Relaxed structures from a DFT study of these cases:
- bis(ethylcyclopentadienyl)ruthenium adsorbed on a full inhibitor layer of acetic acid (bound by AcOH + OH* → C2H3O2* + H2O; 5.7 per nm²) on wurtzite CoO(0001) with 5.7 bridging OH per nm² (a model of cobalt's native oxide)
- the reaction Ru(EtCp)2 → C14H17Ru* + H* (by C-H scission; Ru(EtCp)2 = bis(ethylcyclopentadienyl)ruthenium) at a full inhibitor layer of acetic acid (bound by AcOH + OH* → C2H3O2* + H2O; 5.7 per nm²) on wurtzite CoO(0001) with 5.7 bridging OH per nm² (a model of cobalt's native oxide)
- the reaction [C2H3O2]* + Ru(EtCp)2 → EtCp* + [C2H3O2]Ru(EtCp)* (Ru(EtCp)2 = bis(ethylcyclopentadienyl)ruthenium) at a full inhibitor layer of acetic acid (bound by AcOH + OH* → C2H3O2* + H2O; 5.7 per nm²) on wurtzite CoO(0001) with 5.7 bridging OH per nm² (a model of cobalt's native oxide)
- bis(ethylcyclopentadienyl)ruthenium adsorbed on a full inhibitor layer of acetic acid (bound by AcOH + OH* → C2H3O2* + H2O; 5.7 per nm²), less one molecule per cell, on wurtzite CoO(0001) with 5.7 bridging OH per nm² (a model of cobalt's native oxide)
- the reaction Ru(EtCp)2 → C14H17Ru* + H* (by C-H scission, and then H2O leaves to the gas; Ru(EtCp)2 = bis(ethylcyclopentadienyl)ruthenium) at a full inhibitor layer of acetic acid (bound by AcOH + OH* → C2H3O2* + H2O; 5.7 per nm²), less one molecule per cell, on wurtzite CoO(0001) with 5.7 bridging OH per nm² (a model of cobalt's native oxide)
- the reaction O-H* + Ru(EtCp)2 → O-Ru(EtCp)* + EtCpH (Ru(EtCp)2 = bis(ethylcyclopentadienyl)ruthenium) at a full inhibitor layer of acetic acid (bound by AcOH + OH* → C2H3O2* + H2O; 5.7 per nm²), less one molecule per cell, on wurtzite CoO(0001) with 5.7 bridging OH per nm² (a model of cobalt's native oxide)
- the reaction [C2H3O2]* + Ru(EtCp)2 → EtCp* + [C2H3O2]Ru(EtCp)* (Ru(EtCp)2 = bis(ethylcyclopentadienyl)ruthenium) at a full inhibitor layer of acetic acid (bound by AcOH + OH* → C2H3O2* + H2O; 5.7 per nm²), less one molecule per cell, on wurtzite CoO(0001) with 5.7 bridging OH per nm² (a model of cobalt's native oxide)

They can include metastable forms and reference structures, such as a clean host or a free molecule. Learned potentials proposed many of the starting structures, and made any amorphous part.

A slab (C30Co48H50O64Ru), relaxed in r2SCAN+rVV10 with the first 40 atoms held:
193
Lattice="12.7368 0 0 -6.3684 11.0304 0 0 0 30" pbc="T T F"
H 1.754 0.906 6
H 8.122 0.905 6.001
H 0.161 3.662 6
H 6.529 3.664 6.001
H -1.429 6.42 6.001
H 4.937 6.42 6
H -3.023 9.176 6.001
H 3.343 9.177 6.001
O 1.616 0.841 6.953
O 7.983 0.842 6.953
O 4.662 0.851 7.036
O 11.029 0.853 7.035
O 0.023 3.599 6.952
O 3.07 3.609 7.035
O 6.391 3.6 6.953
O 9.437 3.61 7.036
O -1.568 6.356 6.953
O 1.477 6.366 7.035
O 4.799 6.357 6.953
O 7.845 6.368 7.035
O -3.161 9.113 6.953
O -0.115 9.124 7.035
O 3.206 9.114 6.953
O 6.253 9.125 7.036
Co -0.131 1.685 7.573
Co 6.237 1.686 7.574
Co -1.722 4.443 7.574
Co 4.645 4.444 7.575
Co -3.314 7.199 7.574
Co 3.053 7.201 7.575
Co -4.906 9.958 7.574
Co 1.461 9.959 7.574
Co 3.227 1.888 7.74
Co 9.595 1.89 7.74
Co 1.635 4.645 7.739
Co 8.002 4.647 7.74
Co 0.044 7.403 7.741
Co 6.411 7.405 7.74
Co -1.549 10.16 7.74
Co 4.818 10.162 7.739
O 6.333 1.81 9.532
O -0.061 1.852 9.533
O -1.666 4.61 9.527
O 4.719 4.598 9.544
O 3.126 7.333 9.542
O -3.249 7.351 9.536
O -4.759 10.139 9.517
O 1.594 10.104 9.514
O 3.181 1.837 9.69
O 9.528 1.831 9.687
O 1.56 4.571 9.692
O 7.891 4.585 9.677
O -0.018 7.316 9.676
O 6.301 7.336 9.677
O -1.628 10.089 9.683
O 4.763 10.133 9.675
Co 1.527 0.939 10.199
Co 7.909 0.889 10.224
Co 6.279 3.637 10.22
Co -0.096 3.684 10.217
Co -1.669 6.436 10.219
Co 0.012 9.189 10.234
Co 3.157 9.168 10.207
Co 6.392 9.215 10.221
Co 4.775 0.908 10.331
Co 3.167 3.681 10.347
Co 9.507 3.691 10.297
Co 4.688 6.415 10.269
Co 7.917 6.44 10.307
Co -3.239 9.163 10.268
Co 11.131 0.942 10.355
Co 1.574 6.418 10.353
O 1.511 0.957 12.14
O 3.278 9.147 12.144
O 7.951 0.788 12.164
O 6.286 3.526 12.164
O -0.135 3.702 12.163
O 9.436 3.681 12.249
O 4.719 6.4 12.234
O -1.605 6.456 12.16
O -3.19 9.098 12.227
O 0.052 9.198 12.169
O 6.444 9.246 12.152
O 4.748 0.871 12.295
O 11.086 0.931 12.326
O 3.143 3.665 12.321
O 1.54 6.396 12.323
O 7.858 6.421 12.258
Co -1.698 4.641 12.836
Co 6.283 7.421 12.83
Co -1.571 10.027 12.844
Co 1.685 10.008 12.848
Co -4.715 10.164 12.81
Co 6.403 1.72 12.895
Co 3.124 1.792 12.883
Co 9.448 1.832 12.878
Co -0.037 1.886 12.876
Co 1.489 4.531 12.903
Co 4.788 4.548 12.875
Co 7.804 4.551 12.862
Co -3.224 7.268 12.894
Co -0.043 7.388 12.887
Co 3.157 7.353 12.897
Co 4.835 10.087 12.857
O -2.06 4.879 14.74
O 6.255 7.869 14.732
O -4.432 10.413 14.719
O 3.047 1.345 14.779
O 6.81 1.625 14.804
O 9.057 1.825 14.783
O 0.016 2.265 14.786
O 1.142 4.219 14.798
O 7.423 4.707 14.772
O 5.176 4.822 14.761
O -3.169 6.841 14.804
O -0.315 7.711 14.803
O 2.921 7.724 14.8
O -1.44 9.666 14.761
O 1.93 9.75 14.772
O 5.172 9.845 14.77
C 2.557 0.309 15.316
C 0.442 3.318 15.345
C 6.302 4.931 15.322
C -2.688 5.8 15.337
C 5.843 8.916 15.307
C 7.947 1.656 15.359
C -0.908 8.684 15.351
C 2.47 8.763 15.356
H 3.079 3.146 16.749
C 6.336 5.392 16.747
C 2.706 0.188 16.8
C 0.11 3.497 16.798
C -2.859 5.628 16.821
H 6.918 6.312 16.774
C 6.162 9.047 16.771
C 7.973 1.507 16.856
C -1.03 8.668 16.851
H 7.188 8.725 16.939
C 2.601 8.863 16.85
H -0.863 3.058 17.01
H 9.473 4.634 17.011
H 3.697 0.518 17.105
H 0.127 4.554 17.053
H 5.333 5.563 17.127
H -2.072 8.454 17.097
H 3.362 9.616 17.066
H 6.022 10.072 17.105
H -3.845 10.197 17.123
H 7.275 0.727 17.16
H 8.979 1.28 17.202
H -3.517 6.389 17.233
H 1.987 0.854 17.283
H 7.64 2.446 17.306
H -1.882 5.686 17.303
H -0.393 7.906 17.292
H 2.897 7.908 17.28
H 5.506 8.382 17.338
H 1.667 9.211 17.288
H -0.796 9.654 17.255
H 0.866 2.995 17.409
H 6.845 4.654 17.367
C 3.558 3.476 17.659
H 5.265 2.051 17.837
C 4.726 2.899 18.234
H 2.345 5.246 18.283
C 3.188 4.596 18.46
H 0.454 1.631 19.297
C 5.102 3.661 19.387
C 4.139 4.715 19.521
H -3.831 10.968 19.486
Ru 3.127 2.803 19.717
H 7.191 3.888 19.683
H 5.382 0.324 19.777
C 1.258 1.692 20.014
C 2.36 0.791 20.119
C 6.333 3.449 20.211
H 6.539 2.376 20.272
H 4.129 5.469 20.294
H -1.852 9.903 20.276
C -1.231 10.725 20.636
C 1.395 2.673 21.041
H -0.308 10.295 21.027
C 3.19 1.206 21.209
H 0.719 3.493 21.231
C 6.257 4.047 21.61
H 6.168 5.134 21.571
C 4.417 0.508 21.706
C 2.583 2.373 21.776
H 5.099 1.251 22.131
H 5.387 3.662 22.146
H 7.152 3.81 22.186
H -2.23 10.876 22.535
H 2.96 2.928 22.623

A slab (C30Co48H50O64Ru), relaxed in r2SCAN+rVV10 with the first 40 atoms held:
193
Lattice="12.7368 0 0 -6.3684 11.0304 0 0 0 30" pbc="T T F"
H 1.754 0.906 6
H 8.122 0.905 6.001
H 0.161 3.662 6
H 6.529 3.664 6.001
H -1.429 6.42 6.001
H 4.937 6.42 6
H -3.023 9.176 6.001
H 3.343 9.177 6.001
O 1.616 0.841 6.953
O 7.983 0.842 6.953
O 4.662 0.851 7.036
O 11.029 0.853 7.035
O 0.023 3.599 6.952
O 3.07 3.609 7.035
O 6.391 3.6 6.953
O 9.437 3.61 7.036
O -1.568 6.356 6.953
O 1.477 6.366 7.035
O 4.799 6.357 6.953
O 7.845 6.368 7.035
O -3.161 9.113 6.953
O -0.115 9.124 7.035
O 3.206 9.114 6.953
O 6.253 9.125 7.036
Co -0.131 1.685 7.573
Co 6.237 1.686 7.574
Co -1.722 4.443 7.574
Co 4.645 4.444 7.575
Co -3.314 7.199 7.574
Co 3.053 7.201 7.575
Co -4.906 9.958 7.574
Co 1.461 9.959 7.574
Co 3.227 1.888 7.74
Co 9.595 1.89 7.74
Co 1.635 4.645 7.739
Co 8.002 4.647 7.74
Co 0.044 7.403 7.741
Co 6.411 7.405 7.74
Co -1.549 10.16 7.74
Co 4.818 10.162 7.739
O -0.069 1.839 9.54
O 6.338 1.802 9.531
O -1.682 4.606 9.529
O 4.726 4.603 9.534
O -3.253 7.361 9.537
O 3.135 7.357 9.535
O -4.763 10.143 9.524
O 1.598 10.1 9.515
O 3.159 1.823 9.685
O 9.547 1.825 9.696
O 1.542 4.576 9.684
O 7.903 4.58 9.674
O -0.037 7.326 9.669
O 6.311 7.349 9.68
O -1.635 10.078 9.681
O 4.778 10.145 9.684
Co 1.51 0.932 10.234
Co 7.923 0.888 10.219
Co 6.286 3.638 10.202
Co -0.111 3.674 10.205
Co -1.68 6.432 10.214
Co 4.693 6.424 10.248
Co 0.012 9.196 10.237
Co 3.171 9.187 10.22
Co 4.764 0.902 10.304
Co 3.162 3.68 10.298
Co 9.504 3.679 10.325
Co 1.571 6.438 10.307
Co 7.921 6.435 10.299
Co -3.25 9.168 10.286
Co 6.398 9.224 10.254
Co 11.137 0.939 10.411
O 6.297 3.533 12.139
O -0.15 3.695 12.149
O 7.968 0.776 12.16
O 1.481 0.957 12.182
O -1.607 6.447 12.155
O 4.718 6.394 12.208
O 7.873 6.4 12.249
O 0.058 9.206 12.172
O 3.308 9.17 12.158
O 6.471 9.245 12.19
O 4.725 0.86 12.264
O 3.141 3.663 12.261
O 9.417 3.661 12.28
O 1.545 6.433 12.267
O -3.201 9.11 12.25
O 11.1 0.932 12.399
Co 6.391 1.711 12.812
Co 4.781 4.545 12.828
Co -1.708 4.632 12.83
Co 1.494 4.559 12.79
Co 6.296 7.397 12.8
Co -1.568 10.03 12.848
Co 3.116 1.807 12.857
Co 9.439 1.817 12.935
Co 7.792 4.55 12.901
Co -3.22 7.268 12.886
Co -0.041 7.387 12.867
Co 3.166 7.362 12.867
Co 1.698 10 12.86
Co 4.87 10.079 12.922
Co -4.707 10.177 12.893
Co -0.036 1.92 12.96
O 6.704 1.585 14.727
O 1.197 4.39 14.689
O 5.101 4.615 14.736
O -2.085 4.849 14.735
O 6.197 7.699 14.712
O 3.075 1.42 14.76
O 8.951 1.771 14.83
O 7.352 4.618 14.816
O -3.203 6.805 14.787
O -0.336 7.667 14.786
O 2.908 7.669 14.774
O -1.434 9.636 14.761
O 1.919 9.696 14.787
O 5.19 9.714 14.829
O -4.401 10.486 14.807
O 0.081 2.436 14.854
C 2.604 0.405 15.349
C 7.808 1.595 15.342
C 0.539 3.521 15.326
C 6.203 4.63 15.349
C -2.73 5.763 15.323
C -0.924 8.638 15.341
C 5.786 8.719 15.337
C 2.439 8.687 15.353
C 2.873 0.325 16.825
C 7.759 1.38 16.827
C 0.324 3.81 16.783
C 6.118 4.631 16.85
C -2.925 5.589 16.803
C -1.059 8.601 16.84
C 6.043 8.715 16.815
H 3.929 0.078 16.939
H 0.331 4.888 16.939
C 2.527 8.722 16.853
H 9.557 4.551 17.014
H 7.125 8.7 16.962
H 8.337 0.486 17.06
H -0.599 3.366 17.148
H -2.118 8.482 17.081
H 3.334 9.405 17.131
H 6.733 1.265 17.17
H 5.796 3.637 17.169
H 5.351 5.337 17.167
H 9.041 6.263 17.173
H 2.742 7.732 17.249
H 5.641 7.798 17.248
H 2.713 1.298 17.29
H 10.56 1.557 17.253
H 8.232 2.223 17.331
H 7.075 4.865 17.307
H -1.98 5.809 17.304
H -0.489 7.78 17.268
H 1.605 9.114 17.279
H -0.73 9.551 17.263
H 5.621 9.587 17.302
H -4.103 10.591 17.304
H 1.153 3.382 17.352
H 0.428 1.148 17.631
C 10.992 1.031 18.093
C -0.351 0.809 18.292
C 10.293 0.383 19.159
H 9.221 0.356 19.299
H 8.445 3.004 19.335
H -1.8 4.668 19.326
C 12.547 0.021 19.471
H 8.566 4.747 19.58
H 0.788 4.099 19.8
H -5.621 10.7 19.88
Ru 11.603 1.9 20.011
C 8.262 3.809 20.049
H 3.612 8.345 20.005
C 4.882 10.782 20.019
C -1.426 4.06 20.134
H 7.188 3.87 20.236
H 5.326 8.052 20.3
C -0.053 3.755 20.382
C 4.407 8.436 20.748
C 10.513 3.426 21.142
C 4.576 9.895 21.18
C 9.035 3.554 21.335
C 0.01 2.931 21.546
H 4.152 7.801 21.598
H 3.663 10.243 21.671
H 8.665 2.646 21.82
H 5.378 9.971 21.92
H 0.907 2.538 21.998
C -1.325 2.727 22.011
H 8.847 4.374 22.04
H 11.121 2.155 22.88

A slab (C30Co48H50O64Ru), relaxed in r2SCAN+rVV10 with the first 40 atoms held:
193
Lattice="12.7368 0 0 -6.3684 11.0304 0 0 0 30" pbc="T T F"
H 1.754 0.906 6
H 8.122 0.905 6.001
H 0.161 3.662 6
H 6.529 3.664 6.001
H -1.429 6.42 6.001
H 4.937 6.42 6
H -3.023 9.176 6.001
H 3.343 9.177 6.001
O 1.616 0.841 6.953
O 7.983 0.842 6.953
O 4.662 0.851 7.036
O 11.029 0.853 7.035
O 0.023 3.599 6.952
O 3.07 3.609 7.035
O 6.391 3.6 6.953
O 9.437 3.61 7.036
O -1.568 6.356 6.953
O 1.477 6.366 7.035
O 4.799 6.357 6.953
O 7.845 6.368 7.035
O -3.161 9.113 6.953
O -0.115 9.124 7.035
O 3.206 9.114 6.953
O 6.253 9.125 7.036
Co -0.131 1.685 7.573
Co 6.237 1.686 7.574
Co -1.722 4.443 7.574
Co 4.645 4.444 7.575
Co -3.314 7.199 7.574
Co 3.053 7.201 7.575
Co -4.906 9.958 7.574
Co 1.461 9.959 7.574
Co 3.227 1.888 7.74
Co 9.595 1.89 7.74
Co 1.635 4.645 7.739
Co 8.002 4.647 7.74
Co 0.044 7.403 7.741
Co 6.411 7.405 7.74
Co -1.549 10.16 7.74
Co 4.818 10.162 7.739
O -0.061 1.846 9.534
O 6.337 1.813 9.528
O -1.67 4.607 9.527
O 4.716 4.601 9.545
O -3.244 7.349 9.537
O 3.119 7.326 9.547
O -4.761 10.128 9.517
O 1.6 10.1 9.513
O 3.178 1.842 9.688
O 9.53 1.832 9.685
O 1.555 4.575 9.691
O 7.897 4.585 9.677
O -0.012 7.308 9.677
O 6.297 7.334 9.68
O -1.628 10.086 9.681
O 4.771 10.122 9.677
Co 1.531 0.928 10.188
Co 7.912 0.889 10.216
Co 6.279 3.642 10.212
Co -0.098 3.681 10.21
Co -1.665 6.432 10.219
Co 0.014 9.184 10.222
Co 3.162 9.161 10.209
Co 6.397 9.209 10.243
Co 4.775 0.91 10.313
Co 11.127 0.932 10.35
Co 3.162 3.688 10.347
Co 9.508 3.687 10.308
Co 4.684 6.416 10.28
Co 7.917 6.442 10.301
Co -3.239 9.16 10.272
Co 1.573 6.413 10.376
O 1.525 0.934 12.128
O 3.287 9.142 12.145
O 7.948 0.795 12.154
O 6.287 3.543 12.153
O -0.136 3.698 12.155
O -1.597 6.447 12.16
O 4.71 6.405 12.248
O -3.189 9.1 12.231
O 0.05 9.189 12.155
O 6.467 9.236 12.176
O 4.749 0.875 12.273
O 11.063 0.909 12.319
O 3.126 3.676 12.32
O 9.437 3.675 12.26
O 7.866 6.426 12.252
O 1.537 6.384 12.352
Co -0.045 1.863 12.805
Co -1.694 4.634 12.842
Co 6.288 7.408 12.844
Co -1.567 10.035 12.826
Co 1.68 10.008 12.817
Co 6.398 1.73 12.869
Co 3.127 1.798 12.857
Co 9.44 1.823 12.9
Co 1.47 4.517 12.943
Co 4.78 4.551 12.867
Co 7.807 4.562 12.857
Co -3.215 7.267 12.886
Co -0.046 7.388 12.899
Co 3.145 7.357 12.923
Co 4.849 10.071 12.868
Co -4.7 10.162 12.858
O 0.048 2.142 14.717
O -1.406 9.712 14.742
O 1.953 9.812 14.736
O 3.066 1.404 14.761
O 6.782 1.674 14.777
O 9.031 1.845 14.804
O 1.13 4.12 14.832
O 5.17 4.678 14.77
O 7.423 4.69 14.772
O -2.029 4.884 14.75
O -3.143 6.844 14.794
O -0.297 7.749 14.814
O 2.955 7.795 14.821
O 6.248 7.807 14.756
O 5.24 9.824 14.775
O -4.385 10.457 14.765
C 2.573 0.392 15.332
C 0.497 3.147 15.339
C 6.295 4.747 15.34
C -2.651 5.815 15.338
C -0.861 8.748 15.347
C 2.55 8.871 15.343
C 5.879 8.878 15.32
C 7.906 1.71 15.36
C 2.67 0.348 16.831
C 0.24 3.186 16.815
C 6.278 4.949 16.827
C -2.795 5.681 16.829
C -0.933 8.788 16.849
C 6.227 9.011 16.777
C 2.795 9.089 16.807
C 7.878 1.569 16.856
H 7.278 8.756 16.907
H 3.403 9.989 16.914
H -0.503 3.963 17.003
H 6.037 6 17.003
H 7.579 0.545 17.088
H 9.707 4.646 17.077
H 3.225 5.003 17.063
H -1.938 8.474 17.141
H 6.029 10.019 17.134
H 1.697 0.622 17.246
H 3.422 1.052 17.181
H -0.158 2.232 17.156
H -3.564 6.352 17.205
H -0.789 9.809 17.201
H -3.468 10.367 17.162
H 8.857 1.766 17.288
H 7.124 2.232 17.279
H 5.491 4.345 17.274
H 7.244 4.724 17.271
H -1.84 5.931 17.3
H -0.208 8.113 17.296
H 3.289 8.235 17.258
H 1.847 9.267 17.316
H 1.142 3.458 17.363
H 0.757 5.952 17.404
H 5.63 8.299 17.353
C 2.91 5.635 17.881
C 1.59 6.149 18.063
C 3.725 6.154 18.938
H 4.906 3.183 19.05
H 4.776 5.955 19.092
H 2.181 2.112 19.186
C 1.592 6.979 19.226
H 4.517 1.502 19.415
H 0.744 7.514 19.632
H -0.212 3.241 19.7
H 4.676 9.114 19.746
C 4.993 2.402 19.808
Ru 2.135 4.965 19.816
C 2.915 6.988 19.778
H 6.05 2.178 19.958
C 1.967 2.799 19.99
H 3.044 9.738 19.972
C 0.696 3.397 20.261
C 3.858 9.2 20.464
C 3.392 7.817 20.926
C 2.911 3.273 20.96
C 4.34 2.854 21.109
H 4.206 9.803 21.305
C 0.844 4.243 21.404
H 4.212 7.299 21.432
H 4.904 3.686 21.541
H 2.587 7.922 21.659
H 4.391 2.038 21.841
C 2.206 4.167 21.831
H 0.067 4.84 21.856
H 2.642 4.698 22.665

A slab (C16Co48H32O64), relaxed in r2SCAN+rVV10 with the first 40 atoms held:
160
Lattice="12.7368 0 0 -6.3684 11.0304 0 0 0 25" pbc="T T F"
H 1.754 0.906 6.001
H 8.122 0.905 6.001
H 0.161 3.662 6
H 6.529 3.664 6.001
H -1.429 6.42 6.001
H 4.937 6.42 6.001
H -3.023 9.176 6.001
H 3.343 9.177 6.001
O 1.616 0.841 6.953
O 7.983 0.842 6.953
O 4.662 0.851 7.036
O 11.029 0.853 7.035
O 0.023 3.599 6.952
O 3.07 3.609 7.035
O 6.391 3.6 6.953
O 9.437 3.61 7.036
O -1.568 6.356 6.953
O 1.477 6.366 7.035
O 4.799 6.357 6.953
O 7.845 6.368 7.035
O -3.161 9.113 6.953
O -0.115 9.124 7.035
O 3.206 9.114 6.953
O 6.253 9.125 7.036
Co -0.131 1.685 7.573
Co 6.237 1.686 7.574
Co -1.722 4.443 7.574
Co 4.645 4.444 7.574
Co -3.314 7.199 7.574
Co 3.053 7.201 7.574
Co -4.906 9.958 7.574
Co 1.461 9.959 7.574
Co 3.227 1.888 7.74
Co 9.595 1.89 7.74
Co 1.635 4.645 7.739
Co 8.002 4.647 7.74
Co 0.044 7.403 7.741
Co 6.411 7.405 7.739
Co -1.549 10.16 7.74
Co 4.818 10.162 7.739
O -0.062 1.846 9.535
O 6.336 1.81 9.531
O -1.672 4.609 9.527
O 4.721 4.601 9.541
O 3.13 7.339 9.54
O -3.251 7.354 9.537
O -4.762 10.138 9.521
O 1.595 10.104 9.513
O 3.173 1.833 9.688
O 9.536 1.831 9.69
O 1.553 4.574 9.688
O 7.896 4.587 9.676
O -0.024 7.321 9.673
O 6.305 7.342 9.679
O -1.632 10.085 9.683
O 4.774 10.135 9.679
Co 1.523 0.934 10.211
Co 7.915 0.891 10.221
Co 6.282 3.641 10.213
Co -0.102 3.679 10.208
Co -1.672 6.436 10.216
Co 0.012 9.193 10.235
Co 3.163 9.175 10.206
Co 6.397 9.216 10.245
Co 4.772 0.908 10.317
Co 3.164 3.683 10.33
Co 9.505 3.689 10.31
Co 1.572 6.425 10.337
Co 4.692 6.418 10.264
Co 7.917 6.442 10.309
Co -3.245 9.164 10.276
Co 11.133 0.94 10.371
O 3.288 9.156 12.142
O 7.959 0.785 12.161
O 1.508 0.95 12.154
O 6.294 3.534 12.154
O -0.138 3.694 12.153
O 4.725 6.4 12.23
O -1.601 6.451 12.157
O -3.195 9.1 12.238
O 0.054 9.204 12.17
O 6.46 9.24 12.179
O 4.744 0.87 12.279
O 11.087 0.929 12.348
O 3.139 3.668 12.299
O 9.429 3.678 12.262
O 1.536 6.406 12.303
O 7.862 6.419 12.261
Co -1.695 4.635 12.832
Co 6.29 7.411 12.846
Co -1.572 10.032 12.84
Co 6.402 1.719 12.86
Co 3.126 1.799 12.869
Co 9.445 1.829 12.9
Co -0.036 1.89 12.891
Co 1.485 4.539 12.871
Co 4.785 4.547 12.856
Co 7.801 4.557 12.88
Co -3.217 7.264 12.893
Co -0.043 7.391 12.882
Co 3.158 7.355 12.871
Co 1.691 10.007 12.851
Co 4.848 10.081 12.874
Co -4.705 10.167 12.857
O -2.043 4.856 14.739
O 3.049 1.395 14.773
O 6.772 1.646 14.772
O 9.02 1.831 14.801
O 0.076 2.282 14.8
O 1.175 4.251 14.768
O 5.14 4.683 14.76
O 7.391 4.667 14.795
O -3.175 6.805 14.795
O -0.327 7.709 14.797
O 2.909 7.701 14.773
O 6.234 7.81 14.758
O -1.462 9.659 14.753
O 1.93 9.732 14.776
O 5.177 9.803 14.786
O -4.447 10.473 14.771
C 2.515 0.403 15.343
C 0.544 3.323 15.348
C 6.254 4.734 15.349
C -2.692 5.766 15.33
C -0.932 8.676 15.343
C 2.459 8.73 15.345
C 5.829 8.864 15.328
C 7.895 1.687 15.355
C 2.566 0.369 16.845
C 7.89 1.522 16.849
C 0.371 3.459 16.834
C 6.232 4.93 16.838
C -2.888 5.584 16.809
C -1.076 8.651 16.841
C 2.578 8.792 16.843
C 6.141 8.986 16.794
H 7.194 8.749 16.947
H 9.527 4.56 16.995
H 6.411 5.992 17.023
H 8.059 0.463 17.053
H 0.214 4.506 17.087
H -2.117 8.414 17.067
H 3.32 9.553 17.091
H 1.569 0.601 17.227
H 3.279 1.098 17.222
H -0.454 2.843 17.183
H 5.264 4.654 17.25
H -3.617 6.29 17.197
H 2.886 7.83 17.245
H 5.92 9.987 17.156
H -3.543 10.397 17.183
H 6.928 1.807 17.269
H 8.705 2.085 17.299
H 1.295 3.135 17.319
H 7.034 4.368 17.313
H -1.931 5.728 17.315
H -0.434 7.895 17.287
H 5.546 8.257 17.348
H 1.63 9.101 17.281
H -0.863 9.638 17.25

A slab (C16Co48H32O64), relaxed in r2SCAN+rVV10 with the first 40 atoms held:
160
Lattice="12.7368 0 0 -6.3684 11.0304 0 0 0 25" pbc="T T F"
H 1.754 0.906 6.001
H 8.122 0.905 6.001
H 0.161 3.662 6
H 6.529 3.664 6.001
H -1.429 6.42 6.001
H 4.937 6.42 6.001
H -3.023 9.176 6.001
H 3.343 9.177 6.001
O 1.616 0.841 6.953
O 7.983 0.842 6.953
O 4.662 0.851 7.036
O 11.029 0.853 7.035
O 0.023 3.599 6.952
O 3.07 3.609 7.035
O 6.391 3.6 6.953
O 9.437 3.61 7.036
O -1.568 6.356 6.953
O 1.477 6.366 7.035
O 4.799 6.357 6.953
O 7.845 6.368 7.035
O -3.161 9.113 6.953
O -0.115 9.124 7.035
O 3.206 9.114 6.953
O 6.253 9.125 7.036
Co -0.131 1.685 7.573
Co 6.237 1.686 7.574
Co -1.722 4.443 7.574
Co 4.645 4.444 7.574
Co -3.314 7.199 7.574
Co 3.053 7.201 7.574
Co -4.906 9.958 7.574
Co 1.461 9.959 7.574
Co 3.227 1.888 7.74
Co 9.595 1.89 7.74
Co 1.635 4.645 7.739
Co 8.002 4.647 7.74
Co 0.044 7.403 7.741
Co 6.411 7.405 7.739
Co -1.549 10.16 7.74
Co 4.818 10.162 7.739
O -0.042 1.823 9.535
O 6.35 1.785 9.532
O -1.654 4.583 9.529
O 4.739 4.574 9.544
O -3.234 7.329 9.539
O 3.15 7.315 9.541
O -4.749 10.109 9.522
O 1.609 10.076 9.514
O 3.183 1.809 9.688
O 9.544 1.813 9.689
O 1.566 4.556 9.688
O 7.906 4.566 9.676
O -0.014 7.302 9.673
O 6.32 7.321 9.679
O -1.62 10.065 9.683
O 4.78 10.116 9.678
Co 1.538 0.904 10.217
Co 7.928 0.864 10.221
Co 6.3 3.613 10.221
Co -0.082 3.655 10.215
Co -1.655 6.41 10.222
Co 3.177 9.15 10.213
Co 0.022 9.171 10.238
Co 6.402 9.195 10.241
Co 4.783 0.884 10.32
Co 3.176 3.656 10.325
Co 9.516 3.669 10.308
Co 1.585 6.406 10.333
Co 4.711 6.394 10.268
Co 7.932 6.417 10.311
Co -3.228 9.139 10.28
Co 11.145 0.92 10.363
O 3.29 9.138 12.149
O 7.965 0.777 12.159
O 1.516 0.933 12.159
O 6.3 3.521 12.163
O -0.132 3.68 12.159
O -1.603 6.434 12.162
O 4.729 6.384 12.232
O -3.189 9.089 12.243
O 0.063 9.182 12.171
O 6.462 9.223 12.175
O 4.764 0.848 12.284
O 11.107 0.917 12.339
O 3.148 3.639 12.295
O 9.436 3.666 12.262
O 1.555 6.39 12.3
O 7.878 6.401 12.263
Co -1.689 4.619 12.839
Co 6.301 7.395 12.84
Co 1.694 9.998 12.848
Co 6.414 1.709 12.878
Co 3.141 1.773 12.872
Co 9.463 1.816 12.886
Co -0.022 1.879 12.902
Co 1.498 4.525 12.864
Co 4.785 4.529 12.855
Co 7.808 4.543 12.893
Co -3.211 7.255 12.908
Co 3.168 7.339 12.892
Co -0.034 7.367 12.875
Co -1.56 10.012 12.851
Co -4.705 10.149 12.857
Co 4.852 10.072 12.871
O -2.041 4.837 14.744
O 6.244 7.804 14.748
O 3.076 1.355 14.772
O 6.808 1.604 14.784
O 9.056 1.776 14.787
O 0.11 2.272 14.809
O 1.199 4.247 14.762
O 5.132 4.727 14.753
O 7.381 4.677 14.803
O -3.163 6.79 14.81
O -0.309 7.67 14.789
O 2.924 7.703 14.794
O -1.441 9.62 14.761
O 1.922 9.723 14.771
O 5.186 9.795 14.781
O -4.431 10.44 14.77
C 2.549 0.359 15.342
C 7.94 1.598 15.35
C 0.572 3.321 15.349
C 6.243 4.812 15.343
C -2.68 5.75 15.341
C -0.906 8.637 15.344
C 5.842 8.858 15.32
C 2.466 8.737 15.352
C 2.634 0.304 16.841
C 7.95 1.4 16.84
C 0.393 3.462 16.834
C 6.22 5.121 16.813
C -2.867 5.559 16.82
C -1.028 8.605 16.843
C 2.598 8.832 16.846
C 6.165 8.982 16.783
H 7.218 8.74 16.929
H 9.446 4.568 16.988
H 6.756 6.058 16.966
H 7.167 0.701 17.125
H 0.396 4.515 17.109
H -2.063 8.353 17.085
H 3.39 9.552 17.061
H 5.952 9.985 17.144
H 3.378 1.006 17.209
H 8.926 1.054 17.171
H -0.525 2.972 17.151
H 5.198 5.21 17.171
H -3.517 6.323 17.239
H -3.499 10.32 17.158
H 1.655 0.56 17.251
H 7.737 2.358 17.32
H 1.239 2.98 17.33
H -1.893 5.589 17.312
H -0.368 7.858 17.277
H 2.855 7.867 17.276
H 5.571 8.255 17.342
H 1.68 9.22 17.284
H -0.825 9.594 17.254
H 6.747 4.345 17.369
